Relaxed structures from a DFT study of B on C's site next to interstitial H in C (Fd-3m)

They can include metastable forms and reference structures, such as a clean host or a free molecule. Learned potentials proposed many of the starting structures, and made any amorphous part.

A periodic cell (BC255H), relaxed in HSE06:
257
Lattice="-7.0913 7.0913 7.0913 7.0913 -7.0913 7.0913 7.0913 7.0913 -7.0913" pbc="T T T"
C 7.089 7.091 -7.09
C 6.204 6.206 -6.204
C 7.09 5.319 -5.319
C 6.205 4.434 -4.431
C 4.432 6.205 -4.432
C 6.202 7.977 -4.433
C 4.431 9.749 -4.431
C 3.546 3.545 -3.545
C 7.092 3.549 -3.543
C 5.317 5.319 -3.546
C 3.546 7.091 -3.546
C 7.087 7.092 -3.549
C 5.317 8.863 -3.545
C 3.543 10.634 -3.543
C 2.66 2.658 -2.659
C 9.752 2.661 -2.658
C 4.433 4.432 -2.658
C 7.978 4.434 -2.659
C 2.661 6.205 -2.661
C 6.203 6.205 -2.66
C 4.431 7.977 -2.659
C 2.658 9.749 -2.658
C 6.205 2.668 -2.648
C 3.546 1.772 -1.771
C 7.094 1.775 -1.767
C 10.638 1.773 -1.772
C 1.773 3.545 -1.773
C 8.864 3.547 -1.772
C 5.32 3.55 -1.767
C 3.546 5.318 -1.773
C 7.089 5.319 -1.773
C 1.776 7.09 -1.777
C 5.317 7.091 -1.773
C 3.545 8.863 -1.772
C 1.771 10.637 -1.772
C 2.658 0.886 -0.885
C 6.206 0.887 -0.884
C 9.753 0.887 -0.883
C 0.887 2.657 -0.887
C 4.433 2.66 -0.885
C 7.979 2.661 -0.883
C 2.661 4.431 -0.887
C 6.204 4.435 -0.883
C 0.894 6.205 -0.894
C 4.432 6.205 -0.886
C 7.974 6.206 -0.889
C 2.659 7.977 -0.887
C 6.203 7.977 -0.886
C 4.431 9.747 -0.883
C 0.885 9.751 -0.886
C 2.657 11.522 -0.883
C 0.883 13.297 -0.883
C 3.545 -0.001 0.001
C 7.091 0 0.002
C 10.638 0.001 0.002
C 1.773 1.772 0
C 5.319 1.773 0.001
C 8.865 1.773 0.002
C 0.002 3.542 -0.001
C 3.547 3.545 0
C 7.091 3.547 0.001
C 1.776 5.316 -0.001
C 5.318 5.32 0.001
C 8.861 5.319 -0.001
C 0.014 7.084 -0.005
C 3.545 7.091 0
C 7.089 7.092 0
C 1.773 8.864 0.001
C 5.317 8.863 0.002
C 3.545 10.636 0.002
C 1.771 12.41 0.001
C 2.658 -0.886 0.887
C 6.205 -0.887 0.887
C 9.75 -0.886 0.887
C 0.885 0.886 0.886
C 4.433 0.886 0.887
C 7.978 0.887 0.887
C 11.523 0.887 0.887
C -0.887 2.658 0.886
C 2.662 2.656 0.887
C 6.205 2.66 0.887
C 9.75 2.659 0.888
C 0.899 4.419 0.888
C 4.432 4.433 0.886
C 7.976 4.432 0.887
C -0.835 6.153 0.872
C 2.66 6.205 0.886
C 6.204 6.206 0.887
C 0.888 7.978 0.889
C 4.432 7.978 0.887
C 2.659 9.751 0.888
C 0.886 11.525 0.887
C 3.546 -1.772 1.773
C 7.091 -1.773 1.773
C 10.636 -1.772 1.773
C 1.772 0 1.772
C 5.319 0 1.773
C 8.864 0 1.773
C 12.408 0 1.773
C -0.001 1.772 1.772
C 3.547 1.771 1.772
C 7.09 1.772 1.773
C 10.636 1.773 1.774
C -1.773 3.544 1.775
C 1.779 3.539 1.772
C 5.318 3.547 1.772
C 8.86 3.542 1.774
C 0.022 5.297 1.777
C 3.546 5.319 1.772
C 7.09 5.319 1.773
C 1.774 7.091 1.775
C 5.318 7.092 1.773
C 0.007 8.873 1.778
C 3.545 8.864 1.774
C -1.773 10.639 1.773
C 1.776 10.641 1.774
B -1.699 7.017 1.913
C 2.661 -2.657 2.659
C 6.205 -2.66 2.659
C 9.751 -2.659 2.659
C 0.885 -0.886 2.658
C 4.432 -0.886 2.658
C 7.978 -0.887 2.659
C 2.658 0.886 2.657
C 6.204 0.886 2.658
C 9.75 0.886 2.659
C 0.886 2.658 2.658
C 4.432 2.66 2.657
C 7.975 2.658 2.659
C -0.886 4.426 2.665
C 2.661 4.432 2.658
C 6.204 4.433 2.658
C 9.742 4.426 2.658
C -2.697 6.166 2.702
C 0.893 6.204 2.665
C 4.432 6.207 2.658
C 7.976 6.205 2.66
C -0.848 8.015 2.702
C 2.66 7.979 2.661
C -2.653 9.75 2.664
C 0.892 9.759 2.658
C 3.546 -3.545 3.545
C 1.772 -1.772 3.544
C 5.318 -1.773 3.545
C 8.865 -1.773 3.545
C 3.544 0 3.543
C 7.091 0 3.545
C 1.77 1.773 3.542
C 5.318 1.774 3.543
C 8.863 1.772 3.545
C 0 3.543 3.548
C 3.545 3.549 3.542
C 7.09 3.546 3.544
C 1.776 5.319 3.548
C 5.318 5.323 3.542
C 8.861 5.317 3.548
C 3.546 7.092 3.546
C 1.775 8.866 3.548
C -1.78 5.302 3.565
C -3.557 7.081 3.563
C 0.017 7.098 3.565
C -1.763 8.875 3.563
C 4.432 -2.66 4.43
C 7.978 -2.66 4.431
C 2.656 -0.885 4.428
C 6.205 -0.887 4.43
C 0.879 0.887 4.425
C 4.429 0.889 4.426
C 7.978 0.886 4.43
C -0.888 2.657 4.434
C 2.655 2.663 4.425
C 6.204 2.662 4.428
C -2.66 4.421 4.445
C 0.885 4.433 4.433
C 4.432 4.439 4.425
C 7.975 4.432 4.433
C -4.442 6.204 4.444
C -0.886 6.204 4.439
C 2.661 6.206 4.434
C 6.204 6.207 4.431
C -2.658 7.977 4.437
C 0.897 7.978 4.445
C 4.432 7.978 4.432
C 7.091 -5.319 5.318
C 5.319 -3.549 5.315
C 3.544 -1.774 5.315
C 7.092 -1.774 5.316
C 1.76 0.002 5.305
C 5.316 0.002 5.312
C -0.003 1.772 5.318
C 3.539 1.78 5.305
C 7.092 1.774 5.315
C -1.775 3.54 5.325
C 1.771 3.548 5.317
C 5.317 3.559 5.305
C -3.548 5.316 5.324
C 0 5.318 5.322
C 3.546 5.321 5.318
C 7.09 5.32 5.318
C -5.323 7.09 5.324
C -1.773 7.091 5.322
C 1.779 7.093 5.325
C 5.318 7.092 5.318
C 6.204 -6.205 6.205
C 4.432 -4.432 6.205
C 2.659 -2.659 6.205
C 6.205 -2.667 6.198
C 4.428 -0.885 6.197
C 2.634 0.892 6.179
C 6.203 0.89 6.197
C 0.882 2.662 6.204
C 4.427 2.685 6.179
C -0.888 4.431 6.207
C 2.656 4.436 6.204
C 6.204 4.436 6.202
C -2.66 6.204 6.208
C 0.887 6.206 6.207
C 4.432 6.207 6.205
C 5.318 -5.319 7.091
C 3.546 -3.546 7.092
C 5.326 -1.787 7.087
C 3.502 0.013 7.052
C 1.765 1.776 7.087
C 5.305 1.816 7.052
C -0.002 3.547 7.092
C 7.09 3.548 7.09
C 3.543 3.553 7.087
C -1.773 5.318 7.093
C 1.772 5.32 7.092
C 5.318 5.32 7.091
H 5.157 0.161 7.861
C 4.355 0.964 7.885
C 4.431 -2.661 7.98
C 2.653 -0.883 7.976
C 0.883 0.887 7.977
C -0.888 2.659 7.978
C 2.654 2.664 7.976
C 6.201 2.665 7.976
C -2.66 4.432 7.979
C 0.885 4.433 7.978
C 4.431 4.435 7.977
C 3.537 -1.78 8.869
C 1.77 0 8.864
C -0.001 1.773 8.864
C 3.542 1.776 8.873
C -1.773 3.546 8.865
C 1.771 3.547 8.864
C -0.887 0.887 9.75
C 2.659 0.88 9.755
C -2.659 2.659 9.751
C 0.886 2.659 9.75
C -0.001 0.001 10.637
C -1.773 1.772 10.636
C 1.773 1.772 10.637
C 0 3.545 10.636
C 0.886 0.885 11.524
C -0.886 2.657 11.521

A periodic cell (BC255H, charge -1, net moment 1 μB), relaxed in HSE06:
257
Lattice="-7.0913 7.0913 7.0913 7.0913 -7.0913 7.0913 7.0913 7.0913 -7.0913" pbc="T T T"
C 6.205 6.21 -6.206
C 7.095 5.327 -5.319
C 6.211 4.446 -4.426
C 4.431 6.21 -4.431
C 6.199 7.98 -4.438
C 8.86 5.315 -3.556
C 7.08 7.094 -3.557
C 3.55 3.57 -3.523
C 7.095 3.551 -3.542
C 5.317 5.327 -3.541
C 3.545 7.094 -3.545
C 2.662 2.664 -2.656
C 7.976 4.431 -2.661
C 2.659 6.209 -2.658
C 6.199 6.208 -2.661
C 4.43 7.981 -2.659
C 2.658 9.752 -2.659
C 6.208 2.671 -2.642
C 4.431 4.447 -2.645
C 3.547 1.774 -1.771
C 7.095 1.773 -1.764
C 1.772 3.547 -1.772
C 8.86 3.535 -1.777
C 5.318 3.553 -1.762
C 3.545 5.327 -1.766
C 7.081 5.315 -1.776
C 1.774 7.092 -1.774
C 5.316 7.094 -1.772
C 3.545 8.866 -1.772
C 1.774 10.639 -1.773
C 2.659 0.888 -0.886
C 6.205 0.885 -0.884
C 9.756 0.884 -0.881
C 0.886 2.66 -0.887
C 4.43 2.661 -0.883
C 7.974 2.653 -0.883
C 11.524 2.656 -0.889
C 2.658 4.435 -0.884
C 6.198 4.432 -0.882
C 9.739 4.41 -0.897
C 0.89 6.21 -0.89
C 4.43 6.21 -0.882
C 7.958 6.194 -0.896
C 2.659 7.98 -0.886
C 6.203 7.978 -0.888
C 0.889 9.755 -0.884
C 0 0.003 -0.001
C 3.547 0.002 0
C 7.091 -0.001 0.002
C 10.639 0.001 0.003
C 1.773 1.774 -0.001
C 5.315 1.77 0.002
C 8.864 1.77 0.003
C 3.544 3.546 0.002
C 7.078 3.534 0.003
C 10.634 3.54 -0.003
C 1.772 5.32 0.001
C 5.316 5.32 0.004
C 8.822 5.276 -0.006
C 0.003 7.087 -0.002
C 3.545 7.093 0.002
C 7.087 7.088 -0.003
C 1.774 8.865 0.002
C 0.022 10.661 0.005
C 2.663 -0.882 0.884
C 6.205 -0.887 0.887
C 9.751 -0.885 0.889
C 0.886 0.889 0.885
C 4.431 0.886 0.887
C 7.976 0.885 0.889
C 11.523 0.887 0.886
C 2.659 2.659 0.888
C 6.197 2.652 0.888
C 9.748 2.656 0.887
C 0.889 4.43 0.889
C 4.43 4.432 0.889
C 7.954 4.409 0.884
C 2.658 6.206 0.888
C 6.202 6.204 0.887
C 0.888 7.981 0.891
C 4.432 7.977 0.886
C -0.845 9.795 0.895
C 2.662 9.752 0.885
C 0.9 11.538 0.886
C 3.549 -1.771 1.77
C 7.091 -1.772 1.773
C 10.637 -1.768 1.775
C 1.773 0.003 1.77
C 5.318 -0.001 1.773
C 8.863 0.001 1.775
C 12.407 0.003 1.771
C -0.002 1.775 1.771
C 3.545 1.772 1.773
C 7.087 1.769 1.775
C 10.635 1.773 1.774
C 1.774 3.545 1.772
C 5.315 3.544 1.775
C 8.855 3.537 1.774
C 0 5.319 1.763
C 3.545 5.318 1.775
C 7.087 5.314 1.772
B -1.724 7.119 1.821
C 1.773 7.092 1.775
C 5.318 7.091 1.773
C 0.025 8.882 1.793
C 3.547 8.861 1.77
C 1.783 10.645 1.772
C -1.761 10.661 1.785
C 9.751 -2.653 2.664
C 0.884 -0.883 2.654
C 4.433 -0.887 2.657
C 7.975 -0.885 2.662
C 2.658 0.887 2.657
C 6.202 0.885 2.662
C 9.749 0.887 2.661
C 0.885 2.662 2.658
C 4.43 2.658 2.662
C 7.973 2.655 2.661
C -0.89 4.438 2.656
C 2.659 4.431 2.661
C 6.203 4.431 2.661
C 9.743 4.427 2.654
C 0.887 6.208 2.662
C 4.432 6.205 2.66
C -0.824 8.011 2.722
C 2.661 7.977 2.659
C 4.433 9.744 2.652
C -2.651 9.795 2.701
C 0.904 9.763 2.662
C 5.317 -1.777 3.542
C 8.863 -1.769 3.547
C 3.542 -0.003 3.541
C 7.087 0 3.549
C -1.775 1.775 3.544
C 1.769 1.772 3.543
C 5.316 1.771 3.549
C 8.861 1.772 3.548
C -0.003 3.549 3.543
C 3.545 3.544 3.548
C 7.089 3.545 3.548
C 10.635 3.546 3.544
C -1.783 5.319 3.546
C 1.773 5.319 3.546
C 5.318 5.319 3.546
C -3.548 7.087 3.549
C 3.547 7.09 3.546
C 3.548 10.625 3.533
C 0.026 7.105 3.572
C -1.753 8.882 3.571
C 1.781 8.864 3.55
C 4.429 -2.683 4.409
C 7.977 -2.658 4.432
C 2.649 -0.897 4.413
C 6.2 -0.886 4.436
C 0.866 0.884 4.412
C 4.428 0.883 4.434
C 7.974 0.887 4.436
C -0.888 2.662 4.431
C 2.659 2.655 4.436
C 6.202 2.659 4.436
C -2.657 4.43 4.435
C 0.886 4.432 4.432
C 4.433 4.434 4.433
C 7.977 4.433 4.431
C -4.436 6.21 4.436
C -0.884 6.208 4.433
C 2.662 6.205 4.434
C 6.207 6.206 4.43
C -2.655 7.981 4.434
C 4.434 7.976 4.431
C 2.662 9.744 4.429
C 0.905 7.975 4.451
C 5.319 -3.554 5.31
C 3.54 -1.815 5.277
C 7.089 -1.772 5.319
C 1.735 -0.005 5.281
C 5.302 -0.003 5.325
C -0.003 1.772 5.315
C 3.545 1.76 5.324
C 7.086 1.773 5.325
C -1.774 3.545 5.32
C 1.774 3.544 5.32
C 5.317 3.55 5.319
C -3.545 5.32 5.318
C 0 5.319 5.319
C 3.547 5.319 5.319
C 7.092 5.322 5.318
C -5.32 7.092 5.32
C -1.771 7.092 5.319
C 1.783 7.092 5.329
C 5.32 7.092 5.317
C 3.548 8.861 5.319
C 6.206 -6.204 6.203
C 6.199 -2.665 6.198
C 4.401 -0.941 6.156
C 2.616 0.854 6.162
C 6.198 0.89 6.223
C -2.658 2.659 6.205
C 0.89 2.655 6.205
C 4.437 2.667 6.212
C -4.43 4.435 6.204
C -0.885 4.431 6.205
C 2.661 4.434 6.207
C 6.209 4.439 6.206
C -6.204 6.209 6.205
C -2.658 6.206 6.204
C 0.888 6.205 6.208
C 4.434 6.206 6.205
C 3.349 -0.204 6.895
C 5.319 -5.318 7.09
C 7.09 -3.545 7.089
C 5.313 -1.779 7.081
C -1.773 1.772 7.091
C 1.778 1.76 7.091
C 5.358 1.839 7.114
C -3.544 3.546 7.09
C 0.002 3.544 7.091
C 3.548 3.552 7.094
C -5.312 5.327 7.091
C -1.771 5.318 7.091
C 1.773 5.319 7.093
C 5.32 5.323 7.092
H 4.023 0.387 7.569
C 2.61 -0.941 7.947
C 6.203 -4.43 7.976
C 4.428 -2.66 7.974
C 6.219 -0.895 7.953
C 0.888 0.883 7.974
C -0.884 2.658 7.976
C 2.666 2.667 7.983
C -2.657 4.432 7.976
C 0.887 4.434 7.979
C 4.436 4.44 7.982
C 4.624 1.142 8.17
C 1.779 -0.003 8.848
C 5.316 -3.543 8.862
C 3.535 -1.779 8.859
C 0.003 1.771 8.862
C 3.568 1.839 8.904
C -1.771 3.544 8.861
C 1.773 3.55 8.863
C 4.43 -4.43 9.749
C 0.89 -0.887 9.746
C -0.884 0.885 9.748
C 2.677 0.89 9.744
C 0.89 2.659 9.748
C -4.427 4.432 9.744
C -0.885 4.431 9.748
C 4.407 -0.895 9.765
C 1.773 -1.772 10.635
C 0.003 0 10.633
C -1.771 1.769 10.633
C 1.779 1.773 10.632
C 0.002 3.545 10.635
C 0.89 0.887 11.52
C -0.885 2.655 11.519
C 0.002 1.772 12.407

A periodic cell (BC255H, charge -2), relaxed in HSE06:
257
Lattice="-7.0913 7.0913 7.0913 7.0913 -7.0913 7.0913 7.0913 7.0913 -7.0913" pbc="T T T"
C 6.206 6.21 -6.206
C 7.096 5.328 -5.319
C 6.211 4.447 -4.426
C 4.43 6.21 -4.431
C 6.196 7.98 -4.44
C 8.861 5.316 -3.556
C 7.076 7.095 -3.56
C 3.552 3.575 -3.518
C 7.095 3.551 -3.541
C 5.317 5.328 -3.54
C 3.544 7.095 -3.545
C 2.663 2.666 -2.655
C 7.976 4.431 -2.66
C 2.659 6.21 -2.657
C 6.198 6.209 -2.662
C 4.43 7.981 -2.659
C 2.659 9.752 -2.66
C 6.207 2.671 -2.641
C 4.43 4.45 -2.642
C 3.548 1.775 -1.772
C 7.096 1.772 -1.764
C 1.772 3.548 -1.771
C 8.86 3.534 -1.776
C 5.318 3.554 -1.761
C 3.545 5.329 -1.763
C 7.08 5.316 -1.775
C 1.773 7.093 -1.773
C 5.316 7.095 -1.772
C 3.545 8.866 -1.772
C 1.774 10.639 -1.773
C 2.66 0.889 -0.887
C 6.205 0.885 -0.884
C 9.757 0.884 -0.88
C 0.886 2.661 -0.887
C 4.43 2.661 -0.883
C 7.974 2.652 -0.883
C 11.523 2.656 -0.889
C 2.658 4.436 -0.883
C 6.197 4.431 -0.881
C 9.739 4.409 -0.897
C 0.888 6.211 -0.889
C 4.429 6.211 -0.881
C 7.957 6.193 -0.896
C 2.658 7.98 -0.885
C 0.89 9.757 -0.883
C 0.001 0.003 -0.001
C 3.548 0.002 0
C 7.091 -0.001 0.002
C 10.64 0.001 0.003
C 1.773 1.775 -0.001
C 5.314 1.768 0.003
C 8.864 1.77 0.004
C 3.544 3.547 0.003
C 7.074 3.53 0.004
C 10.633 3.54 -0.003
C 1.771 5.321 0.001
C 5.316 5.32 0.004
C 8.82 5.273 0
C 0 7.089 0
C 3.545 7.093 0.002
C 7.087 7.087 -0.004
C 1.774 8.866 0.002
C 0.027 10.667 0.007
C 2.664 -0.881 0.884
C 6.205 -0.887 0.887
C 9.751 -0.885 0.889
C 0.886 0.89 0.885
C 4.43 0.885 0.887
C 7.976 0.884 0.889
C 11.522 0.888 0.886
C 6.194 2.65 0.888
C 2.659 2.659 0.888
C 9.747 2.656 0.887
C 0.888 4.431 0.889
C 4.429 4.432 0.89
C 7.948 4.402 0.883
C 2.658 6.206 0.889
C 6.203 6.204 0.887
C 0.888 7.982 0.892
C 4.433 7.976 0.885
C -0.842 9.799 0.892
C 2.662 9.752 0.885
C 0.903 11.542 0.885
C 3.549 -1.771 1.77
C 7.092 -1.773 1.773
C 10.638 -1.768 1.776
C 1.773 0.004 1.771
C 5.318 -0.002 1.774
C 8.862 0 1.776
C 12.406 0.004 1.769
C -0.003 1.776 1.77
C 3.544 1.772 1.774
C 7.086 1.768 1.777
C 10.635 1.774 1.774
C 1.773 3.545 1.772
C 5.314 3.543 1.776
C 8.853 3.537 1.773
C -0.002 5.322 1.763
C 3.544 5.318 1.775
C 7.087 5.312 1.771
B -1.728 7.133 1.818
C 1.773 7.093 1.775
C 5.319 7.09 1.772
C 0.025 8.882 1.794
C 3.548 8.86 1.768
C 1.784 10.645 1.772
C -1.759 10.663 1.787
C 4.433 9.741 2.649
C 9.752 -2.652 2.666
C 0.884 -0.883 2.653
C 4.432 -0.888 2.658
C 7.975 -0.885 2.663
C 2.658 0.887 2.658
C 6.201 0.884 2.663
C 9.748 0.888 2.661
C 0.885 2.662 2.658
C 4.43 2.657 2.663
C 7.973 2.655 2.662
C -0.89 4.44 2.656
C 2.659 4.431 2.662
C 6.202 4.431 2.661
C 9.744 4.428 2.651
C 0.887 6.209 2.664
C 4.433 6.204 2.66
C -0.821 8.007 2.725
C 2.662 7.976 2.66
C -2.654 9.799 2.704
C 0.904 9.762 2.662
C 5.317 -1.779 3.542
C 8.863 -1.769 3.548
C 3.541 -0.004 3.542
C -1.776 1.776 3.543
C 1.767 1.772 3.542
C 8.86 1.772 3.549
C -0.003 3.55 3.543
C 7.089 3.544 3.549
C -1.783 5.322 3.544
C 1.773 5.319 3.546
C 5.318 5.318 3.546
C -3.546 7.089 3.546
C 3.547 7.09 3.546
C 3.549 10.621 3.529
C 7.086 -0.001 3.551
C 5.314 1.77 3.551
C 3.544 3.542 3.55
C 0.03 7.106 3.576
C -1.752 8.882 3.571
C 1.782 8.864 3.551
C 4.428 -2.689 4.403
C 7.976 -2.657 4.433
C 2.649 -0.898 4.412
C 6.197 -0.886 4.438
C 0.859 0.882 4.405
C 4.427 0.881 4.438
C 7.973 0.888 4.438
C -0.888 2.662 4.431
C 2.66 2.652 4.438
C 6.202 2.659 4.438
C -2.657 4.431 4.434
C 0.887 4.432 4.433
C 4.434 4.433 4.434
C 7.978 4.434 4.431
C -4.435 6.211 4.434
C -0.882 6.209 4.433
C 2.662 6.204 4.436
C 6.208 6.206 4.43
C -2.654 7.982 4.434
C 4.435 7.976 4.431
C 2.663 9.743 4.429
C 0.908 7.974 4.454
C 5.318 -3.555 5.308
C 3.545 -1.818 5.274
C 7.087 -1.772 5.319
C 1.731 -0.002 5.277
C 5.3 -0.003 5.332
C -0.004 1.772 5.313
C 3.544 1.757 5.331
C 7.085 1.773 5.328
C -1.774 3.545 5.319
C 1.775 3.542 5.321
C 5.317 3.549 5.322
C -3.545 5.321 5.317
C 0 5.319 5.319
C 3.547 5.318 5.32
C 7.093 5.322 5.318
C -5.319 7.093 5.319
C -1.771 7.093 5.319
C 1.785 7.092 5.331
C 5.321 7.092 5.317
C 3.549 8.861 5.319
C 6.207 -6.203 6.203
C 6.196 -2.663 6.198
C 4.388 -0.94 6.158
C 2.615 0.836 6.161
C -0.888 0.887 6.204
C 6.193 0.893 6.228
C -2.658 2.659 6.205
C 0.892 2.652 6.206
C 4.439 2.664 6.216
C -4.429 4.436 6.204
C -0.884 4.43 6.205
C 2.662 4.432 6.208
C 6.211 4.44 6.207
C -6.203 6.21 6.205
C -2.657 6.206 6.204
C 0.889 6.204 6.209
C 4.435 6.206 6.206
C 3.309 -0.247 6.855
C 5.319 -5.317 7.089
C 7.088 -3.544 7.089
C 5.311 -1.773 7.08
C -1.772 1.772 7.091
C 1.785 1.757 7.09
C 5.361 1.844 7.13
C -3.543 3.547 7.09
C 0.004 3.542 7.09
C 3.55 3.549 7.096
C -5.309 5.329 7.091
C -1.771 5.318 7.09
C 1.774 5.318 7.093
C 5.321 5.323 7.092
H 4.01 0.463 7.556
C 2.612 -0.94 7.934
C 6.203 -4.429 7.976
C 4.427 -2.656 7.973
C 6.215 -0.893 7.954
C 0.892 0.881 7.973
C -0.883 2.657 7.976
C 2.67 2.664 7.985
C -2.656 4.432 7.976
C 0.888 4.433 7.98
C 4.437 4.441 7.984
C 4.625 1.148 8.171
C 1.786 -0.003 8.846
C 5.315 -3.541 8.861
C 3.534 -1.773 8.857
C 0.005 1.77 8.86
C 3.584 1.844 8.908
C -1.77 3.543 8.86
C 1.776 3.549 8.863
C 4.43 -4.429 9.749
C 0.892 -0.886 9.743
C -0.883 0.884 9.747
C 2.681 0.893 9.74
C 0.892 2.659 9.748
C -4.427 4.431 9.743
C -0.885 4.431 9.748
C 4.408 -0.893 9.761
C 3.543 -3.544 10.634
C 1.773 -1.772 10.633
C 0.005 -0.001 10.632
C -1.77 1.768 10.632
C 1.782 1.773 10.631
C 0.003 3.544 10.635
C 0.892 0.888 11.519
C -0.884 2.655 11.519
C 0.003 1.772 12.406
